Relaxed point defects in ScPd3 (Pm-3m)

Each is one defect in a periodic cell, named by the atoms that it adds and removes. Nearby atoms may have rearranged, and its site needn't be the most stable one. Unless it was free, the lattice is the bulk crystal's, which may come from another functional.

One Pd vacancy (Pd35Sc12), relaxed in r2SCAN:
47
Lattice="3.9739 7.9478 3.9739 3.9739 3.9739 -7.9478 -7.9478 3.9739 3.9739" pbc="T T T"
Sc 3.971 4.005 -7.916
Pd 1.999 3.996 -5.963
Pd 0.006 5.963 -5.959
Pd 1.984 1.996 -3.98
Pd -1.989 5.969 -3.966
Pd 2 5.957 -3.996
Sc 0 7.948 -3.974
Sc 3.977 7.916 -4.006
Pd 5.961 9.935 -3.974
Pd 0.001 1.989 -1.971
Pd -1.986 3.971 -1.976
Pd 1.987 3.974 -1.987
Pd 0.002 5.949 -1.973
Pd -3.976 5.976 -1.986
Pd 3.973 5.959 -2.003
Pd 1.991 7.941 -1.998
Pd -2.002 7.97 -1.985
Pd -0.006 9.933 -1.989
Pd 3.973 9.922 -2
Pd -1.999 11.9 -1.985
Pd 1.987 11.922 -1.987
Pd -1.973 1.988 0.024
Sc 0.001 3.944 0.03
Pd -1.987 5.961 0
Pd 1.99 5.952 0.006
Sc 0.012 7.943 0.002
Sc 3.974 7.948 0
Sc -3.975 7.978 -0.03
Pd -2.001 9.933 -0.024
Pd 1.99 9.931 -0.001
Sc 0.008 11.925 0.004
Sc 3.965 11.916 0.002
Pd -5.965 3.98 1.998
Pd -1.972 3.952 1.985
Pd 0.002 5.945 1.986
Pd -3.976 5.973 1.973
Pd -1.988 7.95 1.976
Pd 1.989 7.951 1.999
Pd 0 9.935 1.987
Pd -1.989 11.919 1.975
Pd -5.973 5.964 3.996
Pd -1.985 5.952 3.966
Sc -0.008 7.944 3.97
Sc -3.965 7.953 3.972
Pd -1.99 9.938 3.975
Sc -0.012 11.926 3.972
Pd -3.973 9.947 5.974
